Relaxed crystal structures

BaGdNi4Si4 (P4/mmm), relaxed in r2SCAN:
{"group": "P4/mmm", "cell": {"a": 3.999, "c": 10.672}, "sites": [["Gd", "1a", 0, 0, 0], ["Ba", "1d", 0.5, 0.5, 0.5], ["Ni", "4i", 0, 0.5, 0.2218], ["Si", "2h", 0.5, 0.5, 0.1155], ["Si", "2g", 0, 0, 0.3201]]}

CsGdNi4Si4 (P4/mmm), relaxed in r2SCAN:
{"group": "P4/mmm", "cell": {"a": 3.987, "c": 11.841}, "sites": [["Gd", "1a", 0, 0, 0], ["Cs", "1d", 0.5, 0.5, 0.5], ["Ni", "4i", 0, 0.5, 0.1992], ["Si", "2h", 0.5, 0.5, 0.1037], ["Si", "2g", 0, 0, 0.2848]]}

CsGdRu4Si2As2 (P4/mmm), relaxed in r2SCAN:
{"group": "P4/mmm", "cell": {"a": 4.165, "c": 11.963}, "sites": [["Gd", "1a", 0, 0, 0], ["Cs", "1d", 0.5, 0.5, 0.5], ["Ru", "4i", 0, 0.5, 0.1997], ["Si", "2h", 0.5, 0.5, 0.1055], ["As", "2g", 0, 0, 0.3003]]}

CsGdOs4Si2As2 (P4/mmm), relaxed in r2SCAN:
{"group": "P4/mmm", "cell": {"a": 4.157, "c": 12.054}, "sites": [["Gd", "1a", 0, 0, 0], ["Cs", "1d", 0.5, 0.5, 0.5], ["Os", "4i", 0, 0.5, 0.1996], ["Si", "2h", 0.5, 0.5, 0.1038], ["As", "2g", 0, 0, 0.3049]]}

CsGd2Ru8Si4As4 (P4/mmm), relaxed in r2SCAN:
{"group": "P4/mmm", "cell": {"a": 5.862, "c": 12.243}, "sites": [["Cs", "1b", 0, 0, 0.5], ["Gd", "2f", 0, 0.5, 0], ["Ru", "8r", 0.2505, 0.2505, 0.1963], ["Si", "2g", 0, 0, 0.1035], ["Si", "2h", 0.5, 0.5, 0.103], ["As", "4i", 0, 0.5, 0.2948]]}

KGd2Ru8Si4As4 (P4/mmm), relaxed in r2SCAN:
{"group": "P4/mmm", "cell": {"a": 5.86, "c": 11.334}, "sites": [["K", "1b", 0, 0, 0.5], ["Gd", "2f", 0, 0.5, 0], ["Ru", "8r", 0.2506, 0.2506, 0.2121], ["Si", "2g", 0, 0, 0.1118], ["Si", "2h", 0.5, 0.5, 0.1112], ["As", "4i", 0, 0.5, 0.3187]]}

CsGd2Ru6Si4As2 (I4/mmm), relaxed in r2SCAN:
{"group": "I4/mmm", "cell": {"a": 4.178, "c": 33.392}, "sites": [["Cs", "2a", 0, 0, 0], ["Gd", "4e", 0, 0, 0.3223], ["Ru", "8g", 0, 0.5, 0.1072], ["Ru", "4d", 0, 0.5, 0.25], ["Si", "4e", 0, 0, 0.1404], ["Si", "4e", 0, 0, 0.2166], ["As", "4e", 0, 0, 0.4285]]}

KGdRu3Si2As (P4/nmm), relaxed in r2SCAN:
{"group": "P4/nmm", "origin": 2, "cell": {"a": 4.177, "c": 19.983}, "sites": [["K", "2c", 0.25, 0.25, 0.3856], ["Gd", "2c", 0.25, 0.25, 0.8799], ["Ru", "2a", 0.75, 0.25, 0], ["Ru", "4f", 0.75, 0.25, 0.2391], ["Si", "2c", 0.25, 0.25, 0.056], ["Si", "2c", 0.25, 0.25, 0.1834], ["As", "2c", 0.25, 0.25, 0.7001]]}

KGdRu3GeSi2 (P4/nmm), relaxed in r2SCAN:
{"group": "P4/nmm", "origin": 2, "cell": {"a": 4.212, "c": 19.83}, "sites": [["K", "2c", 0.25, 0.25, 0.3846], ["Gd", "2c", 0.25, 0.25, 0.8772], ["Ru", "2a", 0.75, 0.25, 0], ["Ru", "4f", 0.75, 0.25, 0.2376], ["Si", "2c", 0.25, 0.25, 0.055], ["Si", "2c", 0.25, 0.25, 0.184], ["Ge", "2c", 0.25, 0.25, 0.7018]]}

NaGdRu3Si2As (P4/nmm), relaxed in r2SCAN:
{"group": "P4/nmm", "origin": 2, "cell": {"a": 4.176, "c": 16.159}, "sites": [["Na", "2c", 0.25, 0.25, 0.4367], ["Gd", "2c", 0.25, 0.25, 0.8521], ["Ru", "2a", 0.75, 0.25, 0], ["Ru", "4f", 0.75, 0.25, 0.2963], ["Si", "2c", 0.25, 0.25, 0.0692], ["Si", "2c", 0.25, 0.25, 0.2269], ["As", "2c", 0.25, 0.25, 0.6266]]}

NaGdOs3Si3 (P4/nmm), relaxed in BEEF-vdW:
{"group": "P4/nmm", "origin": 2, "cell": {"a": 4.221, "c": 16.19}, "sites": [["Na", "2c", 0.25, 0.25, 0.4401], ["Gd", "2c", 0.25, 0.25, 0.8478], ["Os", "2a", 0.75, 0.25, 0], ["Os", "4f", 0.75, 0.25, 0.2958], ["Si", "2c", 0.25, 0.25, 0.0712], ["Si", "2c", 0.25, 0.25, 0.2249], ["Si", "2c", 0.25, 0.25, 0.6349]]}

NaGdOs3Si3 (P4/nmm), relaxed in r2SCAN:
{"group": "P4/nmm", "origin": 2, "cell": {"a": 4.222, "c": 15.836}, "sites": [["Na", "2b", 0.75, 0.25, 0.5], ["Gd", "2c", 0.25, 0.25, 0.846], ["Os", "2a", 0.75, 0.25, 0], ["Os", "4f", 0.75, 0.25, 0.2998], ["Si", "2c", 0.25, 0.25, 0.0707], ["Si", "2c", 0.25, 0.25, 0.2295], ["Si", "2c", 0.25, 0.25, 0.6337]]}
